Relaxed structures from a DFT study of the etch step (*N)2SiF2 + NH3(g) → (*N)SiF2(NH2) + *NH (NH3 breaking the Si-N back bond; once the site has reacted with 1 HF; the site also has a dative bond to *NH2) on β-Si3N4(0001) with 6.0 NH2 and 6.0 NH per nm²

They can include metastable forms and reference structures, such as a clean host or a free molecule. Learned potentials proposed many of the starting structures, and made any amorphous part.

A slab (F2H47N69Si45), relaxed in r2SCAN+rVV10 with the first 60 atoms held:
163
Lattice="13.1581 0 0 -6.5791 11.3953 0 0 0 25" pbc="T T F"
H 10.907 0.976 6
H 6.859 1.361 6
H 1.971 1.461 6
H 4.328 4.775 6
H 0.28 5.159 6
H 8.55 5.26 6
H -2.251 8.573 6
H 6.859 8.958 6
H 1.971 9.058 6
H 4.546 1.866 6.36
H -0.657 2.727 6.36
H 9.269 3.005 6.359
H -2.033 5.664 6.36
H 5.922 6.525 6.36
H 2.689 6.803 6.359
H 4.546 9.463 6.36
H -0.657 10.323 6.36
H -3.89 10.602 6.359
N 8.772 0 7.197
Si 10.487 0.212 7.197
Si 7.731 1.379 7.197
Si 1.52 2.207 7.197
N -0.203 2.392 7.197
N 4.609 2.426 7.197
N 8.752 2.779 7.197
N 2.193 3.798 7.197
Si 3.908 4.011 7.197
Si 1.152 5.177 7.197
Si 8.099 6.006 7.197
N -1.97 6.225 7.197
N 6.376 6.191 7.197
N 2.173 6.577 7.197
N -4.386 7.597 7.197
Si -2.672 7.809 7.197
Si 7.731 8.975 7.197
Si 1.52 9.804 7.197
N -0.203 9.989 7.197
N 4.609 10.023 7.197
N -4.406 10.375 7.197
N 4.386 0 8.649
N 10.985 1.02 8.649
N 1.97 1.372 8.649
N 6.783 1.406 8.649
Si 5.059 1.591 8.649
Si -1.152 2.42 8.649
Si 9.251 3.586 8.649
N -2.193 3.799 8.649
N 4.406 4.818 8.649
N 0.203 5.205 8.649
N 8.549 5.171 8.649
Si -1.52 5.389 8.649
Si 5.427 6.218 8.649
Si 2.672 7.384 8.649
N 4.386 7.597 8.649
N -2.173 8.617 8.649
N 1.97 8.969 8.649
N 6.782 9.003 8.649
Si 5.059 9.188 8.649
Si -1.152 10.017 8.649
Si -3.908 11.183 8.649
Si 10.493 0.19 10.096
Si 7.742 1.374 10.094
Si 1.517 2.193 10.143
N -0.216 2.399 10.087
N 4.625 2.418 10.094
N 8.765 2.781 10.094
N 2.196 3.789 10.119
Si 3.91 3.999 10.096
Si 1.166 5.174 10.095
Si 8.086 6.015 10.096
N -1.953 6.217 10.095
N 6.363 6.192 10.091
N 2.173 6.588 10.094
N -4.383 7.6 10.124
Si -2.664 7.803 10.103
Si 7.742 8.994 10.102
Si 1.499 9.798 10.103
N -0.225 9.991 10.099
N 4.623 10.008 10.098
N -4.404 10.403 10.107
N 2.199 11.384 10.118
N 6.809 1.379 11.543
Si -1.199 2.413 11.489
Si 9.241 3.606 11.542
N 4.39 4.827 11.534
N 8.536 5.177 11.547
Si 5.412 6.21 11.545
N 6.791 8.979 11.547
N 10.989 0.996 11.559
N 1.908 1.393 11.627
Si 5.093 1.597 11.552
N -2.196 3.807 11.636
N 0.224 5.171 11.553
Si -1.491 5.394 11.551
Si 2.66 7.394 11.557
N -2.176 8.606 11.558
N 1.945 8.966 11.555
Si 5.079 9.174 11.557
Si -1.181 10.02 11.561
Si -3.94 11.225 11.589
N 4.374 0.019 11.663
N 4.379 7.596 11.652
N 4.722 2.539 12.926
N 8.743 2.72 12.915
N 6.413 6.189 12.932
N -2.004 6.26 12.93
N 2.157 6.522 12.943
N -0.169 10.003 12.942
N 4.584 10.043 12.945
N -4.464 10.302 12.932
Si 10.464 0.196 13.021
Si 7.723 1.352 13.012
N -0.207 2.406 12.951
Si 3.924 4.042 13.003
Si 1.175 5.131 13.009
Si 8.106 5.996 13.009
Si -2.686 7.832 13.022
Si 7.709 8.929 13.018
Si 1.525 9.793 13.018
N 2.225 3.772 13.152
N 8.772 7.572 13.178
N 2.185 11.384 13.15
Si 1.623 2.158 13.268
H -0.395 3.286 13.468
H -0.723 1.745 13.593
H -2.359 5.622 13.636
H 2.911 6.486 13.629
H 6.071 6.863 13.617
H 4.189 9.404 13.634
H -0.528 10.642 13.648
H 4.427 1.913 13.665
H 9.214 3.04 13.75
H -3.851 10.439 13.727
F 2.757 1.185 13.973
N 11.113 0.968 14.424
N 0.136 4.986 14.377
N 4.3 4.952 14.426
N 8.62 5.145 14.444
N -2.246 8.698 14.445
N 6.716 8.797 14.429
N 2.1 8.984 14.428
N 6.789 1.308 14.462
H 5.268 5.156 14.622
H -0.49 5.741 14.61
H 1.788 8.042 14.61
H -1.268 8.874 14.617
H 6.179 2.078 14.689
H 8.043 4.359 14.715
H 6.123 9.569 14.693
H 10.6 1.691 14.905
F 1.025 2.233 14.897
H 11.648 0.415 15.096
H 0.524 4.517 15.183
H 8.721 5.768 15.236
H 7.201 8.426 15.234
H 7.264 0.944 15.274
H 3.805 4.644 15.252
H -2.733 8.43 15.288
H 2.136 9.542 15.268
H 0.506 0.789 16.041
H -5.866 10.61 16.368
N -6.533 11.369 16.448
H -0.07 0.156 17.438

A slab (F2H47N69Si45), relaxed in r2SCAN+rVV10 with the first 60 atoms held:
163
Lattice="13.1581 0 0 -6.5791 11.3953 0 0 0 25" pbc="T T F"
H 10.907 0.976 6
H 6.859 1.361 6
H 1.971 1.461 6
H 4.328 4.775 6
H 0.28 5.159 6
H 8.55 5.26 6
H -2.251 8.573 6
H 6.859 8.958 6
H 1.971 9.058 6
H 4.546 1.866 6.36
H -0.657 2.727 6.36
H 9.269 3.005 6.359
H -2.033 5.664 6.36
H 5.922 6.525 6.36
H 2.689 6.803 6.359
H 4.546 9.463 6.36
H -0.657 10.323 6.36
H -3.89 10.602 6.359
N 8.772 0 7.197
Si 10.487 0.212 7.197
Si 7.731 1.379 7.197
Si 1.52 2.207 7.197
N -0.203 2.392 7.197
N 4.609 2.426 7.197
N 8.752 2.779 7.197
N 2.193 3.798 7.197
Si 3.908 4.011 7.197
Si 1.152 5.177 7.197
Si 8.099 6.006 7.197
N -1.97 6.225 7.197
N 6.376 6.191 7.197
N 2.173 6.577 7.197
N -4.386 7.597 7.197
Si -2.672 7.809 7.197
Si 7.731 8.975 7.197
Si 1.52 9.804 7.197
N -0.203 9.989 7.197
N 4.609 10.023 7.197
N -4.406 10.375 7.197
N 4.386 0 8.649
N 10.985 1.02 8.649
N 1.97 1.372 8.649
N 6.783 1.406 8.649
Si 5.059 1.591 8.649
Si -1.152 2.42 8.649
Si 9.251 3.586 8.649
N -2.193 3.799 8.649
N 4.406 4.818 8.649
N 0.203 5.205 8.649
N 8.549 5.171 8.649
Si -1.52 5.389 8.649
Si 5.427 6.218 8.649
Si 2.672 7.384 8.649
N 4.386 7.597 8.649
N -2.173 8.617 8.649
N 1.97 8.969 8.649
N 6.782 9.003 8.649
Si 5.059 9.188 8.649
Si -1.152 10.017 8.649
Si -3.908 11.183 8.649
Si 10.493 0.192 10.093
Si 7.743 1.374 10.097
Si 1.516 2.193 10.142
N -0.215 2.402 10.084
N 4.628 2.421 10.097
N 8.765 2.782 10.096
N 2.197 3.787 10.12
Si 3.912 4.001 10.099
Si 1.165 5.17 10.095
Si 8.085 6.013 10.099
N -1.949 6.221 10.095
N 6.361 6.192 10.093
N 2.172 6.586 10.091
N -4.384 7.599 10.119
Si -2.665 7.806 10.105
Si 7.742 8.991 10.1
Si 1.498 9.801 10.098
N -0.224 9.989 10.098
N 4.623 10.009 10.098
N -4.4 10.399 10.111
N 2.202 11.384 10.113
N 6.817 1.366 11.546
Si -1.2 2.425 11.483
Si 9.236 3.607 11.549
N 4.378 4.836 11.537
Si -1.49 5.397 11.55
Si 5.41 6.21 11.549
Si 2.659 7.394 11.548
N 1.949 8.967 11.548
N 6.789 8.977 11.545
N 10.994 1.002 11.553
N 1.909 1.389 11.623
Si 5.106 1.605 11.557
N -2.2 3.814 11.629
N 0.227 5.162 11.556
N 8.534 5.18 11.552
N -2.183 8.61 11.559
Si 5.079 9.178 11.555
Si -1.181 10.019 11.56
Si -3.927 11.227 11.585
N 4.383 0.027 11.661
N 4.376 7.6 11.658
N -0.202 2.427 12.936
N 4.778 2.575 12.923
N 8.743 2.722 12.924
N 6.412 6.202 12.938
N -1.987 6.268 12.928
N 2.145 6.524 12.933
N -0.167 10.002 12.942
N 4.585 10.048 12.949
N -4.471 10.316 12.933
Si 10.458 0.204 13.003
Si 7.719 1.36 13.03
Si 3.931 4.044 13.018
Si 1.178 5.121 13.012
Si 8.108 6.005 13.015
Si -2.683 7.829 13.037
Si 7.712 8.934 13.012
Si 1.526 9.799 13.004
N 2.19 11.384 13.13
N 2.23 3.763 13.173
N 8.772 7.585 13.156
Si 1.638 2.138 13.262
H -0.391 3.302 13.456
H -0.702 1.763 13.577
H 2.874 6.566 13.638
H 6.098 6.909 13.603
H 4.142 9.408 13.61
H -0.498 10.68 13.627
H 4.59 1.977 13.717
H -2.288 5.638 13.665
H 9.081 3.151 13.776
H -4.072 10.664 13.792
F 2.849 1.201 13.922
N 11.105 0.986 14.413
N 0.161 4.993 14.399
N 6.724 8.825 14.429
N 2.102 8.983 14.421
N 6.847 1.247 14.496
N 4.331 4.862 14.479
N 8.61 5.163 14.455
N -2.18 8.505 14.535
H -1.228 8.846 14.549
H 5.211 5.334 14.601
H 1.71 8.073 14.616
H 6.062 9.566 14.597
H -0.455 5.747 14.658
H 7.961 4.473 14.812
H 10.575 1.7 14.89
H 6.121 1.826 14.895
F 1.026 2.055 14.851
H -2.781 9.186 14.977
H 11.6 0.413 15.08
H 3.614 5.159 15.118
H 7.282 0.687 15.213
H 0.539 4.493 15.19
H 8.867 5.796 15.202
H 7.227 8.578 15.27
H 2.097 9.56 15.252
H 4.386 3.147 15.924
H 3.538 1.767 15.975
N 4.415 2.189 16.266
H 4.412 2.226 17.278

A slab (F2H47N69Si45), relaxed in r2SCAN+rVV10 with the first 60 atoms held:
163
Lattice="13.1581 0 0 -6.5791 11.3953 0 0 0 25" pbc="T T F"
H 10.907 0.976 6
H 6.859 1.361 6
H 1.971 1.461 6
H 4.328 4.775 6
H 0.28 5.159 6
H 8.55 5.26 6
H -2.251 8.573 6
H 6.859 8.958 6
H 1.971 9.058 6
H 4.546 1.866 6.36
H -0.657 2.727 6.36
H 9.269 3.005 6.359
H -2.033 5.664 6.36
H 5.922 6.525 6.36
H 2.689 6.803 6.359
H 4.546 9.463 6.36
H -0.657 10.323 6.36
H -3.89 10.602 6.359
N 8.772 0 7.197
Si 10.487 0.212 7.197
Si 7.731 1.379 7.197
Si 1.52 2.207 7.197
N -0.203 2.392 7.197
N 4.609 2.426 7.197
N 8.752 2.779 7.197
N 2.193 3.798 7.197
Si 3.908 4.011 7.197
Si 1.152 5.177 7.197
Si 8.099 6.006 7.197
N -1.97 6.225 7.197
N 6.376 6.191 7.197
N 2.173 6.577 7.197
N -4.386 7.597 7.197
Si -2.672 7.809 7.197
Si 7.731 8.975 7.197
Si 1.52 9.804 7.197
N -0.203 9.989 7.197
N 4.609 10.023 7.197
N -4.406 10.375 7.197
N 4.386 0 8.649
N 10.985 1.02 8.649
N 1.97 1.372 8.649
N 6.783 1.406 8.649
Si 5.059 1.591 8.649
Si -1.152 2.42 8.649
Si 9.251 3.586 8.649
N -2.193 3.799 8.649
N 4.406 4.818 8.649
N 0.203 5.205 8.649
N 8.549 5.171 8.649
Si -1.52 5.389 8.649
Si 5.427 6.218 8.649
Si 2.672 7.384 8.649
N 4.386 7.597 8.649
N -2.173 8.617 8.649
N 1.97 8.969 8.649
N 6.782 9.003 8.649
Si 5.059 9.188 8.649
Si -1.152 10.017 8.649
Si -3.908 11.183 8.649
Si 10.495 0.191 10.094
Si 7.747 1.371 10.091
Si 1.514 2.192 10.14
N -0.216 2.4 10.084
N 4.629 2.424 10.093
N 8.766 2.781 10.095
N 2.195 3.786 10.124
Si 3.91 4.003 10.098
Si 1.165 5.172 10.096
Si 8.085 6.015 10.097
N -1.948 6.222 10.094
N 6.36 6.191 10.094
N 2.171 6.587 10.093
N -4.384 7.6 10.118
Si -2.665 7.807 10.107
Si 7.741 8.992 10.102
Si 1.498 9.796 10.102
N -0.224 9.989 10.099
N 4.623 10.009 10.098
N -4.398 10.398 10.11
N 2.203 11.382 10.118
N 6.818 1.368 11.538
Si 5.107 1.606 11.547
Si -1.202 2.428 11.483
Si 9.237 3.612 11.544
N 4.372 4.839 11.537
Si -1.49 5.399 11.549
N 6.788 8.984 11.547
N 10.992 1.003 11.556
N 1.907 1.38 11.618
N -2.201 3.816 11.626
N 0.227 5.16 11.558
N 8.533 5.181 11.55
Si 5.41 6.212 11.551
Si 2.659 7.388 11.558
N -2.181 8.611 11.561
N 1.943 8.963 11.556
Si 5.078 9.177 11.556
Si -1.181 10.018 11.561
Si -3.923 11.219 11.587
N 4.385 0.029 11.657
N 4.377 7.6 11.656
N -0.202 2.435 12.932
N 4.785 2.578 12.913
N 8.748 2.724 12.921
N 6.412 6.19 12.94
N -1.99 6.268 12.926
N 2.162 6.506 12.941
N -0.169 10.011 12.943
N 4.573 10.045 12.948
N -4.462 10.319 12.938
Si 10.456 0.204 13.007
Si 7.726 1.36 13.01
Si 3.926 4.043 13.01
Si 1.179 5.115 13.014
Si 8.109 6.012 13.011
Si -2.683 7.832 13.045
Si 7.713 8.941 13.015
Si 1.522 9.796 13.014
N 8.771 7.588 13.146
N 2.183 11.387 13.149
N 2.223 3.745 13.194
Si 1.639 2.113 13.251
H -0.386 3.309 13.457
H -0.7 1.769 13.568
H 2.917 6.475 13.627
H 6.08 6.866 13.629
H 4.128 9.406 13.608
H -0.525 10.653 13.647
H 4.535 1.956 13.67
H -2.297 5.638 13.66
H 9.105 3.142 13.769
H -4.007 10.581 13.804
F 2.896 1.228 13.906
N 11.104 0.982 14.416
N 0.142 4.987 14.391
N 4.296 4.953 14.435
N 6.724 8.831 14.432
N 2.104 8.98 14.42
N 6.794 1.312 14.471
N 8.627 5.174 14.451
N -2.2 8.503 14.542
H 5.258 5.182 14.63
H -0.47 5.755 14.623
H 1.787 8.035 14.582
H -1.241 8.813 14.599
H 6.051 9.571 14.564
H 6.24 2.119 14.716
F 1.003 1.898 14.821
H 7.983 4.482 14.813
H 10.595 1.707 14.898
H -2.81 9.161 15.017
H 11.628 0.42 15.069
H 0.558 4.564 15.209
H 8.871 5.818 15.193
H 7.308 0.96 15.267
H 3.798 4.656 15.262
H 7.272 8.691 15.271
H 2.085 9.528 15.269
H 2.101 0.184 15.849
H 3.687 0.035 16.057
N -3.762 10.911 16.123
H -3.9 10.696 17.103

A slab (F2H47N69Si45), relaxed in r2SCAN+rVV10 with the first 60 atoms held:
163
Lattice="13.1581 0 0 -6.5791 11.3953 0 0 0 25" pbc="T T F"
H 10.907 0.976 6
H 6.859 1.361 6
H 1.971 1.461 6
H 4.328 4.775 6
H 0.28 5.159 6
H 8.55 5.26 6
H -2.251 8.573 6
H 6.859 8.958 6
H 1.971 9.058 6
H 4.546 1.866 6.36
H -0.657 2.727 6.36
H 9.269 3.005 6.359
H -2.033 5.664 6.36
H 5.922 6.525 6.36
H 2.689 6.803 6.359
H 4.546 9.463 6.36
H -0.657 10.323 6.36
H -3.89 10.602 6.359
N 8.772 0 7.197
Si 10.487 0.212 7.197
Si 7.731 1.379 7.197
Si 1.52 2.207 7.197
N -0.203 2.392 7.197
N 4.609 2.426 7.197
N 8.752 2.779 7.197
N 2.193 3.798 7.197
Si 3.908 4.011 7.197
Si 1.152 5.177 7.197
Si 8.099 6.006 7.197
N -1.97 6.225 7.197
N 6.376 6.191 7.197
N 2.173 6.577 7.197
N -4.386 7.597 7.197
Si -2.672 7.809 7.197
Si 7.731 8.975 7.197
Si 1.52 9.804 7.197
N -0.203 9.989 7.197
N 4.609 10.023 7.197
N -4.406 10.375 7.197
N 4.386 0 8.649
N 10.985 1.02 8.649
N 1.97 1.372 8.649
N 6.783 1.406 8.649
Si 5.059 1.591 8.649
Si -1.152 2.42 8.649
Si 9.251 3.586 8.649
N -2.193 3.799 8.649
N 4.406 4.818 8.649
N 0.203 5.205 8.649
N 8.549 5.171 8.649
Si -1.52 5.389 8.649
Si 5.427 6.218 8.649
Si 2.672 7.384 8.649
N 4.386 7.597 8.649
N -2.173 8.617 8.649
N 1.97 8.969 8.649
N 6.782 9.003 8.649
Si 5.059 9.188 8.649
Si -1.152 10.017 8.649
Si -3.908 11.183 8.649
Si 10.493 0.19 10.095
Si 7.743 1.374 10.094
Si 1.517 2.192 10.143
N -0.216 2.399 10.085
N 4.626 2.419 10.094
N 8.765 2.781 10.094
N 2.196 3.788 10.12
Si 3.91 4 10.097
Si 1.165 5.173 10.095
Si 8.086 6.015 10.097
N -1.951 6.219 10.095
N 6.362 6.192 10.091
N 2.172 6.588 10.093
N -4.384 7.601 10.125
Si -2.664 7.804 10.105
Si 7.742 8.995 10.102
Si 1.498 9.798 10.102
N -0.225 9.991 10.099
N 4.623 10.008 10.098
N -4.403 10.402 10.108
N 2.2 11.384 10.12
N 6.812 1.377 11.543
Si -1.2 2.419 11.485
Si 9.24 3.608 11.542
N 4.386 4.829 11.534
N 8.537 5.179 11.549
Si 5.412 6.208 11.547
N 6.788 8.983 11.548
N 10.992 0.996 11.559
N 1.907 1.389 11.625
Si 5.096 1.599 11.552
N -2.198 3.81 11.631
N 0.225 5.168 11.555
Si -1.49 5.396 11.551
Si 2.659 7.391 11.557
N -2.176 8.607 11.558
N 1.945 8.966 11.556
Si 5.077 9.172 11.554
Si -1.182 10.02 11.561
Si -3.937 11.224 11.59
N 4.376 0.022 11.661
N 4.378 7.595 11.652
N -0.205 2.419 12.939
N 4.738 2.548 12.924
N 8.75 2.718 12.916
N 6.415 6.189 12.932
N -2 6.263 12.93
N 2.159 6.517 12.944
N -0.17 10.005 12.942
N 4.569 10.035 12.948
N -4.465 10.307 12.934
Si 10.458 0.196 13.013
Si 7.722 1.357 13.015
Si 3.926 4.042 13.006
Si 1.178 5.125 13.011
Si 8.108 5.999 13.012
Si -2.682 7.835 13.028
Si 7.712 8.93 13.016
Si 1.52 9.795 13.015
N 2.227 3.764 13.162
N 8.775 7.577 13.179
N 2.184 11.385 13.152
Si 1.631 2.145 13.267
H -0.39 3.297 13.459
H -0.707 1.757 13.58
H -2.348 5.626 13.642
H 2.918 6.475 13.625
H 6.079 6.862 13.621
H 4.104 9.396 13.596
H 4.447 1.921 13.666
H -3.87 10.462 13.739
H -0.535 10.636 13.651
H 9.188 3.068 13.757
F 2.797 1.192 13.955
N 11.115 0.96 14.426
N 0.14 4.98 14.381
N 4.3 4.955 14.427
N 8.619 5.149 14.447
N -2.242 8.693 14.448
N 6.699 8.796 14.412
N 2.106 8.982 14.422
N 6.793 1.313 14.465
H 5.984 9.496 14.539
H 5.266 5.164 14.624
H -0.485 5.734 14.617
H 1.799 8.035 14.589
H -1.272 8.876 14.647
H 6.18 2.077 14.7
H 8.025 4.381 14.732
H 10.61 1.67 14.934
F 1.012 2.147 14.873
H 11.679 0.411 15.059
H 0.532 4.515 15.188
H 8.743 5.776 15.232
H 7.259 0.933 15.276
H 3.805 4.649 15.254
H -2.782 8.524 15.282
H 7.182 8.577 15.271
H 2.1 9.532 15.269
H 0.89 0.6 16.177
H 6.767 10.528 16.311
N -5.976 11.281 16.843
H -0.123 0.287 17.424

A slab (F2H47N69Si45), relaxed in r2SCAN+rVV10 with the first 60 atoms held:
163
Lattice="13.1581 0 0 -6.5791 11.3953 0 0 0 25" pbc="T T F"
H 10.907 0.976 6
H 6.859 1.361 6
H 1.971 1.461 6
H 4.328 4.775 6
H 0.28 5.159 6
H 8.55 5.26 6
H -2.251 8.573 6
H 6.859 8.958 6
H 1.971 9.058 6
H 4.546 1.866 6.36
H -0.657 2.727 6.36
H 9.269 3.005 6.359
H -2.033 5.664 6.36
H 5.922 6.525 6.36
H 2.689 6.803 6.359
H 4.546 9.463 6.36
H -0.657 10.323 6.36
H -3.89 10.602 6.359
N 8.772 0 7.197
Si 10.487 0.212 7.197
Si 7.731 1.379 7.197
Si 1.52 2.207 7.197
N -0.203 2.392 7.197
N 4.609 2.426 7.197
N 8.752 2.779 7.197
N 2.193 3.798 7.197
Si 3.908 4.011 7.197
Si 1.152 5.177 7.197
Si 8.099 6.006 7.197
N -1.97 6.225 7.197
N 6.376 6.191 7.197
N 2.173 6.577 7.197
N -4.386 7.597 7.197
Si -2.672 7.809 7.197
Si 7.731 8.975 7.197
Si 1.52 9.804 7.197
N -0.203 9.989 7.197
N 4.609 10.023 7.197
N -4.406 10.375 7.197
N 4.386 0 8.649
N 10.985 1.02 8.649
N 1.97 1.372 8.649
N 6.783 1.406 8.649
Si 5.059 1.591 8.649
Si -1.152 2.42 8.649
Si 9.251 3.586 8.649
N -2.193 3.799 8.649
N 4.406 4.818 8.649
N 0.203 5.205 8.649
N 8.549 5.171 8.649
Si -1.52 5.389 8.649
Si 5.427 6.218 8.649
Si 2.672 7.384 8.649
N 4.386 7.597 8.649
N -2.173 8.617 8.649
N 1.97 8.969 8.649
N 6.782 9.003 8.649
Si 5.059 9.188 8.649
Si -1.152 10.017 8.649
Si -3.908 11.183 8.649
N 8.763 0.003 10.123
Si 10.483 0.201 10.097
Si 7.737 1.397 10.102
Si 1.501 2.213 10.091
N -0.223 2.389 10.097
N 4.632 2.424 10.09
N 8.759 2.799 10.098
Si 3.918 4.003 10.115
Si 1.158 5.19 10.129
Si 8.083 6.001 10.102
N -1.934 6.213 10.104
N 6.357 6.179 10.093
N 2.18 6.592 10.092
N 8.774 7.589 10.132
Si -2.66 7.793 10.103
Si 7.741 8.981 10.101
Si 1.507 9.808 10.098
N -0.216 9.985 10.091
N 4.618 10.017 10.089
N -4.388 10.372 10.089
N 2.196 3.799 10.179
N 10.96 1.005 11.547
N 2.028 1.346 11.463
Si 5.078 1.589 11.546
Si 2.689 7.418 11.534
N 1.958 8.979 11.55
Si -3.88 11.171 11.54
N 6.794 1.432 11.558
Si -1.185 2.399 11.552
Si 9.246 3.607 11.563
N 4.39 4.812 11.584
N 0.251 5.208 11.623
N 8.534 5.181 11.558
Si -1.484 5.383 11.572
Si 5.414 6.221 11.553
N 4.402 7.619 11.625
N -2.171 8.609 11.553
N 6.807 9.048 11.56
Si 5.086 9.206 11.554
Si -1.146 10 11.556
N -2.189 3.804 11.657
N -2.168 11.388 11.655
H 2.476 1.984 12.116
H 0.689 1.968 12.845
N 4.472 2.457 12.889
N 8.75 2.729 12.943
N -2.06 6.257 12.922
N 6.444 6.274 12.906
N 2.25 6.523 12.905
N -0.15 9.998 12.94
N 4.565 10.066 12.935
Si 10.468 0.239 13.028
Si 7.72 1.365 13.022
N -0.251 2.311 12.966
Si 8.128 6.041 13.008
Si -2.687 7.842 13.015
Si 7.723 9.001 13.032
Si 1.545 9.798 13.023
N -4.394 10.37 12.969
Si 3.939 4.071 13.092
Si 1.159 5.247 13.135
N -4.387 7.635 13.185
N 2.182 11.393 13.182
H 4.152 1.826 13.622
H 9.51 2.666 13.622
H -0.33 3.087 13.601
N 2.224 3.911 13.617
H -2.481 5.631 13.608
H 2.958 6.585 13.63
H 6.09 6.93 13.6
H 4.181 9.427 13.63
H -3.613 10.258 13.618
H -0.495 10.675 13.62
H 2.098 0.715 14.241
H -0.587 6.188 14.321
N 6.692 1.309 14.411
N 4.589 4.909 14.432
N 8.669 5.201 14.417
N -2.229 8.73 14.427
N 6.72 8.924 14.435
N 2.097 8.958 14.428
N 10.852 1.131 14.452
H 8.382 4.239 14.528
H 5.575 5.114 14.458
N 0.199 5.579 14.507
H 11.809 1.407 14.611
H 6.057 2.082 14.56
H 1.727 8.035 14.611
H -1.246 8.919 14.562
H 6.081 9.69 14.588
N 2.512 1.369 14.903
Si 2.008 2.978 15.028
H -0.044 4.888 15.196
H 10.393 0.814 15.294
H 7.164 1.065 15.27
H 4.184 4.769 15.342
H 8.592 5.717 15.282
H -2.657 8.393 15.278
H 7.219 8.694 15.283
H 2.088 9.517 15.27
F 0.512 3.06 15.597
H 2.742 0.888 15.76
F 2.829 3.539 16.282

A slab (F2H47N69Si45), relaxed in r2SCAN+rVV10 with the first 60 atoms held:
163
Lattice="13.1581 0 0 -6.5791 11.3953 0 0 0 25" pbc="T T F"
H 10.907 0.976 6
H 6.859 1.361 6
H 1.971 1.461 6
H 4.328 4.775 6
H 0.28 5.159 6
H 8.55 5.26 6
H -2.251 8.573 6
H 6.859 8.958 6
H 1.971 9.058 6
H 4.546 1.866 6.36
H -0.657 2.727 6.36
H 9.269 3.005 6.359
H -2.033 5.664 6.36
H 5.922 6.525 6.36
H 2.689 6.803 6.359
H 4.546 9.463 6.36
H -0.657 10.323 6.36
H -3.89 10.602 6.359
N 8.772 0 7.197
Si 10.487 0.212 7.197
Si 7.731 1.379 7.197
Si 1.52 2.207 7.197
N -0.203 2.392 7.197
N 4.609 2.426 7.197
N 8.752 2.779 7.197
N 2.193 3.798 7.197
Si 3.908 4.011 7.197
Si 1.152 5.177 7.197
Si 8.099 6.006 7.197
N -1.97 6.225 7.197
N 6.376 6.191 7.197
N 2.173 6.577 7.197
N -4.386 7.597 7.197
Si -2.672 7.809 7.197
Si 7.731 8.975 7.197
Si 1.52 9.804 7.197
N -0.203 9.989 7.197
N 4.609 10.023 7.197
N -4.406 10.375 7.197
N 4.386 0 8.649
N 10.985 1.02 8.649
N 1.97 1.372 8.649
N 6.783 1.406 8.649
Si 5.059 1.591 8.649
Si -1.152 2.42 8.649
Si 9.251 3.586 8.649
N -2.193 3.799 8.649
N 4.406 4.818 8.649
N 0.203 5.205 8.649
N 8.549 5.171 8.649
Si -1.52 5.389 8.649
Si 5.427 6.218 8.649
Si 2.672 7.384 8.649
N 4.386 7.597 8.649
N -2.173 8.617 8.649
N 1.97 8.969 8.649
N 6.782 9.003 8.649
Si 5.059 9.188 8.649
Si -1.152 10.017 8.649
Si -3.908 11.183 8.649
N 8.767 0.003 10.129
Si 10.487 0.201 10.098
Si 7.736 1.396 10.102
Si 1.498 2.211 10.094
N -0.225 2.401 10.094
N 4.63 2.423 10.09
N 8.762 2.796 10.098
Si 3.916 4 10.116
Si 1.158 5.189 10.125
Si 8.083 6.002 10.101
N -1.936 6.215 10.101
N 6.357 6.181 10.093
N 2.179 6.591 10.092
N 8.774 7.589 10.132
Si -2.661 7.794 10.102
Si 7.743 8.982 10.1
Si 1.508 9.806 10.099
N -0.215 9.985 10.092
N 4.618 10.015 10.091
N -4.379 10.367 10.088
N 2.194 3.798 10.178
N 1.987 1.322 11.457
Si 5.07 1.591 11.549
Si -1.175 2.407 11.549
Si 2.683 7.407 11.541
Si -3.883 11.175 11.54
N 10.977 1.001 11.554
N 6.792 1.43 11.557
Si 9.251 3.608 11.56
N 4.393 4.809 11.584
N 0.245 5.206 11.611
N 8.536 5.18 11.556
Si -1.485 5.384 11.567
Si 5.414 6.217 11.553
N 4.398 7.613 11.631
N -2.171 8.611 11.552
N 1.958 8.974 11.552
N 6.806 9.048 11.559
Si 5.085 9.199 11.552
Si -1.147 10.002 11.555
N -2.186 3.804 11.653
N -2.17 11.388 11.656
H 2.158 1.954 12.231
N -0.204 2.4 12.949
N 4.5 2.457 12.904
N 8.755 2.727 12.94
N -2.06 6.26 12.914
N 6.447 6.271 12.903
N 2.24 6.501 12.908
N -0.15 10.003 12.941
N 4.572 10.063 12.936
Si 10.466 0.23 13.023
Si 7.718 1.367 13.018
Si 8.13 6.039 13.007
Si -2.685 7.84 13.012
Si 7.722 8.996 13.031
Si 1.544 9.799 13.019
N -4.396 10.37 12.973
Si 3.95 4.063 13.093
Si 1.147 5.206 13.117
N 8.762 0 13.18
H 0.224 1.519 13.196
N -4.385 7.634 13.185
H 4.141 1.822 13.615
H 9.504 2.69 13.629
N 2.243 3.907 13.607
H -2.451 5.629 13.612
H 2.979 6.519 13.607
H 6.088 6.918 13.602
H 4.18 9.426 13.629
H -3.607 10.238 13.609
H -0.49 10.688 13.615
H -0.625 2.86 13.742
H 2.154 0.656 14.178
N 6.702 1.305 14.414
N 4.588 4.921 14.434
N 8.665 5.201 14.419
N 0.096 5.412 14.441
H -0.617 6.12 14.383
N -2.23 8.732 14.423
N 6.722 8.916 14.436
N 2.108 8.959 14.42
N 10.849 1.093 14.477
H 8.36 4.245 14.54
H 5.577 5.108 14.473
H 6.044 2.059 14.552
H 1.778 8.014 14.563
H -1.248 8.934 14.553
H 6.066 9.666 14.593
H 11.795 1.261 14.778
N 2.512 1.328 14.855
Si 1.979 2.93 14.973
H 10.284 0.801 15.262
H 7.178 1.078 15.276
H 4.188 4.728 15.339
H 8.599 5.723 15.281
H -2.657 8.402 15.278
H 7.221 8.683 15.284
H 2.061 9.493 15.276
H 0.331 5.152 15.382
F 0.496 2.968 15.574
H 2.721 0.855 15.723
F 2.791 3.491 16.242
